Relaxed structures from a DFT study of Ga on Rh's site at the 1/2⟨110⟩ 60° dislocation in Rh (Fm-3m)

They can include metastable forms and reference structures, such as a clean host or a free molecule. Learned potentials proposed many of the starting structures, and made any amorphous part.

The defect in the dipole's cell (GaRh629), relaxed in PBEsol with the first 429 atoms held:
630
Lattice="40.6923 0 -0.6684 1.2043 26.2167 0.6924 0 0 8.0214" pbc="T T T"
Rh 19.523 1.009 -0.283
Rh 21.156 3.115 -0.21
Rh 19.806 7.525 -0.113
Rh 23.121 18.385 0.141
Rh 27.5 18.365 0.097
Rh 2.021 7.829 0.24
Rh 25.531 20.588 0.215
Rh 30.449 20.615 0.274
Rh 27.092 22.721 0.34
Rh 22.22 22.829 0.285
Rh 23.88 24.935 0.37
Rh 31.973 22.773 0.484
Rh 35.343 20.712 0.672
Rh 36.815 22.917 0.705
Rh 2.701 1.299 0.774
Rh 40.088 20.876 0.786
Rh 41.566 23.092 0.764
Rh 7.524 1.367 0.937
Rh 4.237 3.482 0.891
Rh 40.325 14.306 0.942
Rh 38.699 18.637 0.91
Rh 17.13 1.117 1.041
Rh 12.33 1.321 1.006
Rh 9.119 3.534 1.036
Rh 37.264 16.377 1.008
Rh 21.91 0.917 1.071
Rh 18.78 3.206 1.115
Rh 13.991 3.427 1.091
Rh 5.761 5.64 1.101
Rh 34.191 18.426 1.138
Rh 20.435 5.313 1.179
Rh 15.682 5.508 1.171
Rh 10.679 5.668 1.161
Rh 17.535 7.624 1.223
Rh 13.092 7.872 1.235
Rh 8.712 7.89 1.279
Rh 19.139 9.757 1.275
Rh 14.644 9.988 1.295
Rh 10.167 10.113 1.344
Rh 20.701 11.896 1.32
Rh 16.198 12.118 1.341
Rh 4.257 7.856 1.431
Rh 5.706 10.07 1.444
Rh 7.198 12.293 1.428
Rh 11.697 12.292 1.371
Rh 22.263 14.033 1.359
Rh 17.765 14.255 1.383
Rh 13.247 14.443 1.402
Rh 8.709 14.504 1.432
Rh 23.808 16.174 1.398
Rh 19.325 16.389 1.43
Rh 14.805 16.59 1.442
Rh 29.72 18.397 1.384
Rh 2.382 25.305 1.436
Rh 2.685 12.212 1.54
Rh 4.172 14.444 1.496
Rh 1.112 16.556 1.548
Rh 5.676 16.668 1.478
Rh 10.244 16.691 1.451
Rh 25.307 18.332 1.461
Rh 20.916 18.511 1.486
Rh 16.405 18.732 1.489
Rh 2.59 18.792 1.498
Rh 7.199 18.879 1.478
Rh 11.812 18.861 1.483
Rh 22.987 20.644 1.546
Rh 18.137 20.854 1.539
Rh 4.077 21.012 1.474
Rh 13.427 21.012 1.526
Rh 8.749 21.069 1.501
Rh 5.6 23.218 1.488
Rh 7.151 25.407 1.544
Rh 1.209 9.975 1.613
Rh 28.017 20.592 1.568
Rh 24.642 22.739 1.644
Rh 19.818 22.943 1.608
Rh 15.054 23.141 1.586
Rh 10.326 23.24 1.551
Rh 11.919 25.398 1.622
Rh 32.883 20.661 1.745
Rh 29.538 22.744 1.726
Rh 26.279 24.889 1.735
Rh 21.478 25.03 1.687
Rh 16.687 25.248 1.658
Rh 34.413 22.821 1.972
Rh 0.304 1.219 2.051
Rh 1.797 3.434 2.077
Rh 37.731 20.793 2.1
Rh 39.194 23.009 2.075
Rh 40.692 25.222 2.07
Rh 5.11 1.342 2.204
Rh 40.986 18.722 2.196
Rh 9.931 1.367 2.315
Rh 6.673 3.512 2.323
Rh 3.327 5.594 2.303
Rh 41.111 12.137 2.288
Rh 39.531 16.474 2.272
Rh 36.434 18.532 2.334
Rh 19.523 1.009 2.391
Rh 14.732 1.227 2.363
Rh 16.392 3.313 2.441
Rh 11.568 3.517 2.406
Rh 21.156 3.115 2.464
Rh 18.073 5.403 2.511
Rh 13.223 5.612 2.504
Rh 8.193 5.663 2.482
Rh 19.806 7.525 2.561
Rh 15.296 7.746 2.563
Rh 10.905 7.923 2.589
Rh 16.886 9.868 2.619
Rh 31.955 18.4 2.62
Rh 6.492 7.859 2.666
Rh 7.936 10.096 2.723
Rh 12.404 10.082 2.652
Rh 18.446 12.002 2.666
Rh 13.949 12.223 2.691
Rh 9.446 12.31 2.731
Rh 20.013 14.139 2.709
Rh 15.511 14.36 2.73
Rh 4.946 12.263 2.812
Rh 6.442 14.485 2.795
Rh 10.978 14.492 2.751
Rh 21.568 16.268 2.755
Rh 17.072 16.499 2.775
Rh 3.393 16.621 2.843
Rh 7.96 16.694 2.798
Rh 12.528 16.655 2.783
Rh 23.121 18.385 2.815
Rh 27.5 18.365 2.771
Rh 18.676 18.633 2.826
Rh 4.893 18.845 2.82
Rh 14.114 18.809 2.823
Rh 9.506 18.885 2.816
Rh 1.739 20.95 2.801
Rh 6.413 21.054 2.822
Rh 3.238 23.165 2.794
Rh 4.764 25.371 2.82
Rh 2.021 7.829 2.913
Rh 3.464 10.04 2.855
Rh 1.901 14.385 2.884
Rh 25.531 20.588 2.889
Rh 30.449 20.615 2.948
Rh 20.527 20.749 2.879
Rh 15.775 20.943 2.871
Rh 11.086 21.055 2.852
Rh 17.43 23.051 2.935
Rh 7.963 23.243 2.859
Rh 12.687 23.206 2.908
Rh 9.538 25.418 2.928
Rh 27.092 22.721 3.014
Rh 22.22 22.829 2.959
Rh 23.88 24.935 3.044
Rh 19.08 25.14 3.009
Rh 14.3 25.339 2.979
Rh 31.973 22.773 3.157
Rh 35.343 20.712 3.346
Rh 2.701 1.299 3.447
Rh 36.815 22.917 3.379
Rh 41.566 23.092 3.438
Rh 40.088 20.876 3.459
Rh 7.524 1.367 3.611
Rh 4.237 3.482 3.565
Rh 40.325 14.306 3.616
Rh 38.699 18.637 3.584
Rh 21.91 0.917 3.744
Rh 17.13 1.117 3.714
Rh 12.33 1.321 3.679
Rh 9.119 3.534 3.71
Rh 37.264 16.377 3.682
Rh 18.78 3.206 3.788
Rh 13.991 3.427 3.765
Rh 15.682 5.508 3.845
Rh 5.761 5.64 3.775
Rh 10.679 5.668 3.835
Rh 34.191 18.426 3.811
Rh 20.435 5.313 3.852
Rh 17.535 7.624 3.897
Rh 13.092 7.872 3.909
Rh 19.139 9.757 3.949
Rh 8.712 7.89 3.953
Rh 14.644 9.988 3.969
Rh 10.167 10.113 4.018
Rh 20.7 11.896 3.994
Rh 16.198 12.118 4.015
Rh 11.697 12.292 4.044
Rh 22.263 14.033 4.033
Rh 4.257 7.856 4.105
Rh 5.706 10.07 4.117
Rh 7.198 12.293 4.102
Rh 17.765 14.255 4.057
Rh 13.247 14.443 4.076
Rh 8.709 14.504 4.106
Rh 23.808 16.174 4.072
Rh 19.325 16.389 4.104
Rh 14.805 16.59 4.116
Rh 10.244 16.691 4.125
Rh 25.307 18.332 4.135
Rh 29.72 18.397 4.058
Rh 4.077 21.012 4.148
Rh 2.382 25.305 4.11
Rh 2.685 12.212 4.213
Rh 4.172 14.444 4.17
Rh 1.112 16.556 4.222
Rh 5.676 16.668 4.152
Rh 20.916 18.511 4.16
Rh 16.405 18.732 4.162
Rh 2.59 18.792 4.172
Rh 7.199 18.879 4.152
Rh 11.812 18.861 4.156
Rh 22.987 20.644 4.22
Rh 28.017 20.592 4.242
Rh 18.137 20.854 4.213
Rh 13.427 21.012 4.2
Rh 8.749 21.069 4.175
Rh 5.6 23.218 4.161
Rh 10.326 23.24 4.225
Rh 7.151 25.407 4.217
Rh 1.209 9.975 4.286
Rh 24.642 22.739 4.318
Rh 19.818 22.943 4.282
Rh 15.054 23.141 4.26
Rh 16.687 25.248 4.332
Rh 11.919 25.398 4.295
Rh 32.883 20.661 4.419
Rh 29.538 22.744 4.4
Rh 26.279 24.889 4.408
Rh 21.478 25.03 4.36
Rh 34.413 22.821 4.646
Rh 0.304 1.219 4.725
Rh 39.194 23.009 4.749
Rh 40.692 25.222 4.744
Rh 1.797 3.434 4.751
Rh 37.731 20.793 4.774
Rh 5.11 1.342 4.877
Rh 39.531 16.474 4.946
Rh 40.986 18.722 4.87
Rh 14.732 1.227 5.036
Rh 9.931 1.367 4.989
Rh 6.672 3.512 4.996
Rh 3.327 5.594 4.977
Rh 41.111 12.137 4.962
Rh 36.434 18.532 5.008
Rh 19.523 1.009 5.065
Rh 21.156 3.115 5.138
Rh 16.392 3.313 5.115
Rh 11.568 3.517 5.079
Rh 18.073 5.403 5.184
Rh 13.223 5.612 5.177
Rh 8.193 5.663 5.156
Rh 19.806 7.525 5.234
Rh 15.296 7.746 5.237
Rh 6.492 7.859 5.34
Rh 10.905 7.923 5.263
Rh 16.886 9.868 5.293
Rh 12.404 10.082 5.325
Rh 18.446 12.002 5.34
Rh 31.955 18.4 5.294
Rh 7.936 10.096 5.397
Rh 13.949 12.223 5.365
Rh 9.446 12.31 5.404
Rh 20.013 14.139 5.382
Rh 15.511 14.36 5.403
Rh 10.978 14.492 5.425
Rh 21.568 16.268 5.429
Rh 17.072 16.499 5.448
Rh 27.5 18.365 5.445
Rh 3.464 10.04 5.529
Rh 4.946 12.263 5.486
Rh 6.442 14.485 5.469
Rh 3.393 16.621 5.517
Rh 7.96 16.694 5.472
Rh 12.528 16.655 5.456
Rh 23.121 18.385 5.488
Rh 18.676 18.633 5.5
Rh 4.893 18.845 5.494
Rh 14.114 18.809 5.497
Rh 9.506 18.885 5.49
Rh 1.739 20.95 5.475
Rh 15.775 20.943 5.544
Rh 6.413 21.054 5.496
Rh 11.086 21.055 5.526
Rh 3.238 23.165 5.468
Rh 7.963 23.243 5.533
Rh 4.764 25.371 5.494
Rh 2.021 7.829 5.587
Rh 1.901 14.385 5.557
Rh 25.531 20.588 5.563
Rh 30.449 20.615 5.622
Rh 20.527 20.749 5.552
Rh 22.22 22.829 5.633
Rh 17.43 23.051 5.608
Rh 12.687 23.206 5.582
Rh 9.538 25.418 5.602
Rh 27.091 22.721 5.688
Rh 23.88 24.935 5.718
Rh 19.08 25.14 5.682
Rh 14.3 25.339 5.653
Rh 31.973 22.773 5.831
Rh 35.343 20.712 6.02
Rh 2.701 1.299 6.121
Rh 40.088 20.876 6.133
Rh 36.815 22.917 6.052
Rh 41.566 23.092 6.112
Rh 4.237 3.482 6.239
Rh 7.524 1.367 6.284
Rh 40.325 14.306 6.29
Rh 38.699 18.637 6.258
Rh 21.91 0.917 6.418
Rh 17.13 1.117 6.388
Rh 12.33 1.321 6.353
Rh 13.991 3.427 6.438
Rh 9.119 3.534 6.383
Rh 5.761 5.64 6.449
Rh 37.264 16.377 6.356
Rh 18.78 3.206 6.462
Rh 20.435 5.313 6.526
Rh 15.682 5.508 6.518
Rh 10.679 5.668 6.509
Rh 34.191 18.426 6.485
Rh 17.535 7.624 6.571
Rh 8.712 7.89 6.627
Rh 13.092 7.872 6.583
Rh 19.139 9.757 6.622
Rh 14.644 9.988 6.643
Rh 10.167 10.113 6.691
Rh 20.701 11.896 6.667
Rh 16.198 12.118 6.689
Rh 11.697 12.292 6.718
Rh 22.263 14.033 6.706
Rh 17.765 14.255 6.731
Rh 23.808 16.174 6.746
Rh 29.72 18.397 6.731
Rh 4.257 7.856 6.778
Rh 5.706 10.071 6.791
Rh 7.198 12.293 6.775
Rh 4.172 14.444 6.843
Rh 13.247 14.443 6.75
Rh 8.709 14.504 6.78
Rh 19.325 16.389 6.778
Rh 14.805 16.59 6.79
Rh 5.676 16.668 6.826
Rh 10.244 16.691 6.799
Rh 25.307 18.332 6.808
Rh 20.916 18.511 6.834
Rh 16.405 18.732 6.836
Rh 2.59 18.792 6.846
Rh 7.199 18.879 6.826
Rh 11.812 18.861 6.83
Rh 4.077 21.012 6.821
Rh 8.749 21.069 6.848
Rh 5.6 23.218 6.835
Rh 2.382 25.305 6.784
Rh 2.685 12.212 6.887
Rh 1.112 16.556 6.895
Rh 22.987 20.644 6.893
Rh 28.017 20.592 6.915
Rh 18.137 20.854 6.886
Rh 13.427 21.012 6.874
Rh 15.054 23.141 6.934
Rh 10.326 23.24 6.898
Rh 7.151 25.407 6.891
Rh 1.209 9.975 6.96
Rh 24.642 22.739 6.991
Rh 19.818 22.943 6.956
Rh 21.478 25.03 7.035
Rh 16.687 25.248 7.006
Rh 11.919 25.398 6.969
Rh 32.883 20.661 7.092
Rh 29.538 22.743 7.074
Rh 26.279 24.889 7.082
Rh 34.413 22.821 7.319
Rh 0.304 1.219 7.398
Rh 1.797 3.434 7.424
Rh 37.731 20.793 7.447
Rh 39.194 23.009 7.422
Rh 40.692 25.222 7.417
Rh 40.986 18.722 7.544
Rh 5.11 1.342 7.551
Rh 41.111 12.137 7.635
Rh 39.531 16.474 7.62
Rh 14.732 1.227 7.71
Rh 9.931 1.367 7.662
Rh 6.672 3.512 7.67
Rh 3.327 5.594 7.651
Rh 36.434 18.532 7.681
Rh 16.392 3.313 7.788
Rh 11.568 3.517 7.753
Rh 8.193 5.663 7.829
Rh 18.073 5.403 7.858
Rh 13.223 5.612 7.851
Rh 15.296 7.746 7.911
Rh 10.905 7.924 7.936
Rh 6.492 7.859 8.014
Rh 16.886 9.868 7.967
Rh 12.404 10.082 7.999
Rh 18.446 12.002 8.014
Rh 13.949 12.223 8.038
Rh 31.955 18.4 7.967
Rh 7.936 10.096 8.07
Rh 9.446 12.31 8.078
Rh 20.013 14.139 8.057
Rh 15.511 14.36 8.078
Rh 6.442 14.485 8.143
Rh 10.978 14.492 8.1
Rh 21.568 16.268 8.102
Rh 17.072 16.499 8.123
Rh 7.96 16.694 8.146
Rh 12.528 16.655 8.131
Rh 1.739 20.95 8.149
Rh 3.238 23.165 8.142
Rh 3.464 10.04 8.202
Rh 4.946 12.263 8.16
Rh 1.901 14.385 8.232
Rh 3.393 16.621 8.191
Rh 18.676 18.633 8.174
Rh 4.893 18.845 8.168
Rh 14.114 18.809 8.171
Rh 9.506 18.885 8.164
Rh 20.527 20.749 8.227
Rh 15.775 20.943 8.219
Rh 6.413 21.054 8.171
Rh 11.086 21.055 8.2
Rh 7.963 23.243 8.207
Rh 4.764 25.371 8.168
Rh 17.43 23.051 8.283
Rh 12.687 23.206 8.256
Rh 14.3 25.339 8.327
Rh 9.538 25.418 8.276
Rh 19.08 25.14 8.357
Rh 39.64 9.878 -0.3
Rh 29.058 0.846 -0.17
Rh 24.29 0.858 -0.246
Rh 25.882 3.015 -0.177
Rh 22.783 5.244 -0.15
Rh 38.207 7.617 -0.202
Rh 35.1 9.699 -0.172
Rh 36.581 11.95 -0.235
Rh 33.526 14.046 -0.164
Rh 33.83 0.947 -0.06
Rh 30.611 3.036 -0.111
Rh 35.335 3.164 -0.057
Rh 27.461 5.187 -0.124
Rh 32.134 5.238 -0.097
Rh 36.814 5.38 -0.079
Rh 24.395 7.395 -0.106
Rh 29.01 7.376 -0.1
Rh 33.624 7.465 -0.122
Rh 25.968 9.563 -0.076
Rh 30.535 9.592 -0.101
Rh 21.406 9.666 -0.066
Rh 27.504 11.75 -0.056
Rh 32.038 11.812 -0.119
Rh 29.014 13.965 -0.05
Rh 38.601 1.124 0.007
Rh 40.089 3.337 0.003
Rh 22.964 11.813 -0.026
Rh 24.514 13.964 0.006
Rh 26.045 16.142 0.032
Rh 28.685 24.888 0.439
Rh 33.509 24.955 0.602
Rh 0.867 5.543 0.702
Rh 38.302 25.131 0.701
Rh 40.47 7.723 1.048
Rh 38.846 12.043 1.031
Rh 26.676 0.841 1.122
Rh 23.522 3.05 1.141
Rh 37.373 9.78 1.109
Rh 35.791 14.114 1.095
Rh 31.446 0.885 1.229
Rh 28.24 3.005 1.189
Rh 25.125 5.201 1.197
Rh 29.792 5.193 1.228
Rh 34.467 5.307 1.248
Rh 22.097 7.447 1.226
Rh 26.704 7.369 1.234
Ga 31.314 7.404 1.23
Rh 35.918 7.535 1.185
Rh 32.822 9.643 1.206
Rh 34.314 11.878 1.165
Rh 31.266 13.991 1.238
Rh 32.747 16.215 1.196
Rh 36.211 1.033 1.311
Rh 32.971 3.088 1.255
Rh 37.709 3.246 1.306
Rh 39.172 5.462 1.282
Rh 23.684 9.601 1.267
Rh 28.255 9.558 1.252
Rh 25.234 11.763 1.298
Rh 29.77 11.772 1.255
Rh 26.765 13.944 1.32
Rh 28.275 16.16 1.327
Rh 31.099 24.912 1.846
Rh 35.905 25.035 1.998
Rh 24.29 0.858 2.427
Rh 39.64 9.878 2.374
Rh 36.581 11.949 2.441
Rh 38.059 14.212 2.351
Rh 35.003 16.279 2.437
Rh 29.059 0.846 2.506
Rh 25.882 3.015 2.499
Rh 22.783 5.243 2.523
Rh 27.46 5.187 2.548
Rh 33.621 7.465 2.547
Rh 38.207 7.618 2.471
Rh 35.1 9.699 2.5
Rh 33.526 14.045 2.512
Rh 33.829 0.947 2.613
Rh 30.611 3.035 2.561
Rh 35.335 3.164 2.617
Rh 32.134 5.236 2.576
Rh 36.814 5.379 2.595
Rh 24.396 7.395 2.567
Rh 29.008 7.375 2.572
Rh 25.968 9.563 2.598
Rh 30.535 9.591 2.57
Rh 21.406 9.666 2.607
Rh 27.503 11.749 2.618
Rh 22.964 11.813 2.647
Rh 32.039 11.812 2.554
Rh 29.013 13.965 2.622
Rh 30.506 16.185 2.607
Rh 38.601 1.124 2.68
Rh 40.089 3.338 2.677
Rh 24.514 13.964 2.68
Rh 26.045 16.142 2.706
Rh 28.685 24.888 3.112
Rh 33.508 24.955 3.276
Rh 0.867 5.543 3.376
Rh 38.301 25.131 3.374
Rh 40.469 7.723 3.723
Rh 38.846 12.044 3.705
Rh 26.672 0.837 3.796
Rh 23.522 3.049 3.815
Rh 37.375 9.783 3.782
Rh 34.31 11.869 3.838
Rh 35.793 14.118 3.769
Rh 31.444 0.882 3.902
Rh 28.248 3.013 3.863
Rh 32.976 3.084 3.931
Rh 25.122 5.199 3.87
Rh 29.801 5.206 3.9
Rh 34.468 5.306 3.924
Rh 22.098 7.448 3.901
Rh 26.698 7.371 3.91
Rh 31.317 7.41 3.898
Rh 35.923 7.532 3.859
Rh 23.683 9.601 3.941
Rh 28.253 9.559 3.928
Rh 32.815 9.629 3.878
Rh 29.767 11.777 3.931
Rh 31.268 13.995 3.911
Rh 32.747 16.216 3.869
Rh 36.212 1.032 3.985
Rh 37.71 3.246 3.979
Rh 39.173 5.462 3.955
Rh 25.233 11.764 3.971
Rh 26.764 13.946 3.993
Rh 28.276 16.158 4.002
Rh 31.099 24.912 4.519
Rh 35.905 25.036 4.674
Rh 39.64 9.877 5.047
Rh 38.059 14.212 5.025
Rh 24.29 0.858 5.101
Rh 38.196 7.618 5.146
Rh 36.579 11.949 5.114
Rh 35.003 16.28 5.112
Rh 29.059 0.849 5.179
Rh 25.885 3.016 5.172
Rh 30.612 3.039 5.236
Rh 22.783 5.244 5.197
Rh 27.462 5.189 5.223
Rh 24.408 7.395 5.241
Rh 29.013 7.379 5.246
Rh 33.619 7.46 5.225
Rh 30.533 9.585 5.245
Rh 35.098 9.696 5.175
Rh 32.037 11.809 5.228
Rh 33.527 14.042 5.184
Rh 33.823 0.958 5.287
Rh 35.342 3.162 5.291
Rh 32.136 5.245 5.25
Rh 36.818 5.376 5.27
Rh 25.965 9.568 5.272
Rh 21.406 9.667 5.281
Rh 22.964 11.813 5.321
Rh 27.499 11.751 5.292
Rh 29.016 13.953 5.296
Rh 30.506 16.185 5.28
Rh 38.601 1.124 5.354
Rh 40.089 3.337 5.35
Rh 24.514 13.964 5.353
Rh 26.045 16.142 5.38
Rh 28.685 24.888 5.786
Rh 33.51 24.955 5.949
Rh 0.868 5.543 6.05
Rh 38.302 25.131 6.048
Rh 40.468 7.723 6.394
Rh 38.846 12.044 6.378
Rh 35.793 14.118 6.441
Rh 26.672 0.837 6.468
Rh 23.522 3.049 6.489
Rh 28.248 3.014 6.539
Rh 25.122 5.199 6.546
Rh 35.923 7.533 6.53
Rh 37.375 9.783 6.457
Rh 34.31 11.869 6.515
Rh 32.747 16.216 6.543
Rh 31.444 0.881 6.577
Rh 32.975 3.084 6.601
Rh 29.801 5.206 6.577
Rh 34.468 5.307 6.592
Rh 39.174 5.461 6.63
Rh 22.098 7.447 6.572
Rh 26.699 7.371 6.581
Rh 31.318 7.41 6.583
Rh 23.683 9.601 6.615
Rh 28.254 9.559 6.596
Rh 32.815 9.63 6.556
Rh 25.233 11.764 6.647
Rh 29.768 11.777 6.601
Rh 31.267 13.996 6.586
Rh 36.212 1.032 6.659
Rh 37.709 3.246 6.654
Rh 26.765 13.946 6.667
Rh 28.276 16.158 6.673
Rh 31.099 24.912 7.193
Rh 35.905 25.036 7.345
Rh 38.059 14.212 7.699
Rh 35.003 16.28 7.786
Rh 30.506 16.185 7.954

The defect in the perfect supercell (GaRh242), relaxed in PBEsol with the first 39 atoms held:
243
Lattice="20.8401 0 1.3369 11.5778 19.6482 1.3369 0 0 8.0214" pbc="T T T"
Rh 6.947 6.549 1.337
Rh 8.49 8.733 1.337
Rh 7.719 4.366 2.674
Rh 9.262 6.549 2.674
Rh 6.175 8.733 2.674
Rh 10.806 8.733 2.674
Rh 16.981 10.916 2.674
Rh 21.612 10.916 2.674
Rh 18.525 13.099 2.674
Rh 20.068 15.282 2.674
Rh 6.947 6.549 4.011
Rh 8.49 8.733 4.011
Rh 19.296 10.916 4.011
Rh 23.928 10.916 4.011
Rh 20.84 13.099 4.011
Rh 7.719 4.366 5.348
Rh 9.262 6.549 5.348
Rh 6.175 8.733 5.348
Rh 10.806 8.733 5.348
Rh 16.981 10.916 5.348
Rh 21.612 10.916 5.348
Rh 18.525 13.099 5.348
Rh 20.068 15.282 5.348
Rh 6.947 6.549 6.685
Rh 8.49 8.733 6.685
Rh 19.296 10.916 6.685
Rh 23.928 10.916 6.685
Rh 20.84 13.099 6.685
Rh 7.719 4.366 8.021
Rh 9.262 6.549 8.021
Rh 6.175 8.733 8.021
Rh 10.806 8.733 8.021
Rh 16.981 10.916 8.021
Rh 21.612 10.916 8.021
Rh 18.525 13.099 8.021
Rh 20.068 15.282 8.021
Rh 19.296 10.916 9.358
Rh 23.928 10.916 9.358
Rh 20.84 13.099 9.358
Rh 0.008 0.001 0.001
Rh 2.323 0.001 1.339
Rh 6.945 0 1.338
Rh 11.574 0 1.337
Rh 16.201 0.001 1.336
Rh 3.862 2.187 1.337
Rh 8.491 2.182 1.337
Rh 13.123 2.183 1.337
Rh 17.75 2.189 1.337
Rh 5.404 4.367 1.337
Rh 10.034 4.366 1.337
Rh 14.666 4.366 1.338
Rh 11.577 6.55 1.337
Rh 16.208 6.552 1.336
Rh 13.122 8.732 1.337
Rh 10.034 10.915 1.337
Rh 14.665 10.917 1.337
Rh 11.578 13.097 1.337
Rh 13.12 15.283 1.337
Rh -0.001 -0.002 2.675
Rh 4.621 0.001 2.675
Rh 9.262 -0.001 2.675
Rh 13.887 0.001 2.675
Rh 18.525 0.002 2.666
Rh 1.543 2.182 2.674
Rh 6.176 2.183 2.674
Rh 10.805 2.184 2.674
Rh 15.438 2.182 2.677
Rh 20.065 2.179 2.672
Rh 3.087 4.367 2.675
Rh 12.349 4.367 2.673
Rh 16.978 4.373 2.676
Rh 21.612 4.366 2.673
Rh 4.631 6.55 2.674
Rh 13.892 6.551 2.674
Rh 18.526 6.552 2.673
Rh 23.156 6.55 2.675
Rh 15.437 8.732 2.675
Rh 20.068 8.734 2.674
Rh 24.699 8.733 2.674
Rh 7.718 10.915 2.674
Rh 12.349 10.918 2.675
Rh 26.242 10.916 2.673
Rh 9.26 13.097 2.673
Rh 13.894 13.098 2.674
Rh 23.155 13.098 2.674
Rh 27.787 13.097 2.675
Rh 10.808 15.277 2.675
Rh 15.438 15.282 2.673
Rh 24.697 15.281 2.675
Rh 29.331 15.282 2.673
Rh 12.348 17.467 2.678
Rh 16.981 17.465 2.674
Rh 21.611 17.465 2.674
Rh 26.241 17.466 2.673
Rh 30.874 17.461 2.674
Rh 2.322 0.001 4.01
Rh 6.947 0.001 4.01
Rh 11.587 0 4.01
Rh 16.209 0.004 4.01
Rh 3.862 2.186 4.011
Rh 8.491 2.183 4.011
Rh 13.12 2.187 4.011
Rh 17.75 2.181 4.012
Rh 5.404 4.367 4.011
Rh 10.034 4.367 4.011
Rh 14.661 4.368 4.011
Rh 19.294 4.365 4.011
Rh 16.212 6.541 4.011
Rh 20.84 6.55 4.011
Rh 11.577 6.551 4.011
Rh 13.121 8.735 4.011
Rh 17.752 8.733 4.011
Rh 22.384 8.733 4.011
Rh 10.035 10.916 4.011
Rh 14.666 10.915 4.011
Rh 11.575 13.109 4.011
Rh 16.21 13.098 4.011
Rh 25.471 13.098 4.012
Rh 13.126 15.282 4.011
Rh 17.753 15.281 4.011
Rh 22.383 15.281 4.011
Rh 27.015 15.284 4.01
Rh 14.667 17.462 4.011
Rh 19.296 17.465 4.011
Rh 23.925 17.463 4.011
Rh 28.561 17.471 4.01
Rh 0.007 0.001 5.349
Rh 4.634 0.001 5.348
Rh 9.264 0 5.347
Rh 13.886 0 5.346
Rh 1.546 2.184 5.349
Rh 6.176 2.184 5.348
Rh 10.805 2.184 5.348
Rh 15.439 2.183 5.345
Rh 20.065 2.179 5.35
Rh 3.09 4.368 5.347
Rh 12.349 4.367 5.349
Rh 16.979 4.373 5.347
Rh 21.611 4.366 5.349
Rh 4.632 6.551 5.348
Rh 13.892 6.551 5.348
Rh 18.527 6.553 5.349
Rh 23.156 6.551 5.347
Rh 15.437 8.731 5.346
Rh 20.069 8.734 5.348
Rh 24.7 8.733 5.348
Rh 7.719 10.915 5.348
Rh 12.349 10.918 5.347
Rh 26.243 10.916 5.348
Rh 9.261 13.097 5.349
Rh 13.895 13.098 5.348
Rh 23.156 13.099 5.348
Rh 27.787 13.1 5.348
Rh 10.808 15.277 5.346
Rh 15.438 15.282 5.349
Rh 24.7 15.283 5.347
Rh 29.332 15.285 5.348
Rh 12.348 17.468 5.345
Rh 16.982 17.465 5.348
Rh 21.611 17.465 5.348
Rh 26.244 17.468 5.348
Rh 30.876 17.469 5.347
Rh 18.524 0 5.356
Rh 2.319 0.003 6.685
Rh 6.946 0 6.685
Rh 11.574 0 6.685
Rh 16.2 0.001 6.684
Rh 3.859 2.184 6.685
Rh 8.491 2.183 6.684
Rh 13.123 2.183 6.684
Rh 17.752 2.189 6.685
Rh 5.404 4.367 6.685
Rh 10.034 4.366 6.685
Rh 14.666 4.366 6.685
Rh 19.296 4.368 6.686
Rh 11.578 6.549 6.685
Rh 16.208 6.553 6.685
Rh 20.84 6.553 6.684
Rh 13.122 8.732 6.685
Rh 17.753 8.734 6.685
Rh 22.385 8.733 6.685
Rh 10.034 10.916 6.685
Rh 14.665 10.917 6.685
Rh 11.579 13.097 6.685
Rh 16.209 13.1 6.685
Rh 25.471 13.099 6.684
Rh 13.12 15.284 6.684
Rh 17.753 15.282 6.684
Rh 22.383 15.281 6.684
Rh 27.015 15.284 6.686
Rh 14.664 17.466 6.685
Rh 19.296 17.466 6.685
Rh 23.925 17.462 6.686
Rh 28.561 17.471 6.687
Rh 4.634 0.001 8.022
Rh 9.263 0 8.021
Rh 13.89 -0.001 8.021
Ga 18.524 0.001 8.022
Rh 1.545 2.185 8.021
Rh 6.176 2.184 8.021
Rh 10.807 2.184 8.022
Rh 15.44 2.182 8.021
Rh 20.073 2.19 8.021
Rh 3.09 4.368 8.023
Rh 12.35 4.367 8.022
Rh 16.982 4.369 8.022
Rh 21.617 4.375 8.022
Rh 13.893 6.55 8.021
Rh 18.525 6.549 8.021
Rh 23.153 6.546 8.022
Rh 4.632 6.551 8.021
Rh 15.437 8.733 8.021
Rh 20.068 8.734 8.021
Rh 24.699 8.732 8.022
Rh 7.719 10.916 8.022
Rh 12.349 10.916 8.021
Rh 26.244 10.917 8.022
Rh 9.262 13.101 8.022
Rh 13.893 13.1 8.022
Rh 23.155 13.098 8.022
Rh 27.787 13.097 8.021
Rh 10.805 15.281 8.021
Rh 15.437 15.282 8.022
Rh 24.697 15.281 8.02
Rh 29.33 15.282 8.022
Rh 12.347 17.468 8.022
Rh 16.98 17.465 8.022
Rh 21.611 17.465 8.022
Rh 26.241 17.465 8.023
Rh 30.876 17.461 8.022
Rh 19.296 4.368 9.358
Rh 20.84 6.553 9.36
Rh 17.753 8.734 9.358
Rh 22.383 8.732 9.358
Rh 16.209 13.1 9.358
Rh 25.474 13.103 9.359
Rh 17.753 15.282 9.358
Rh 22.383 15.281 9.358
Rh 27.01 15.275 9.358
Rh 14.664 17.466 9.359
Rh 19.296 17.466 9.359
Rh 23.928 17.465 9.358
Rh 28.553 17.46 9.359
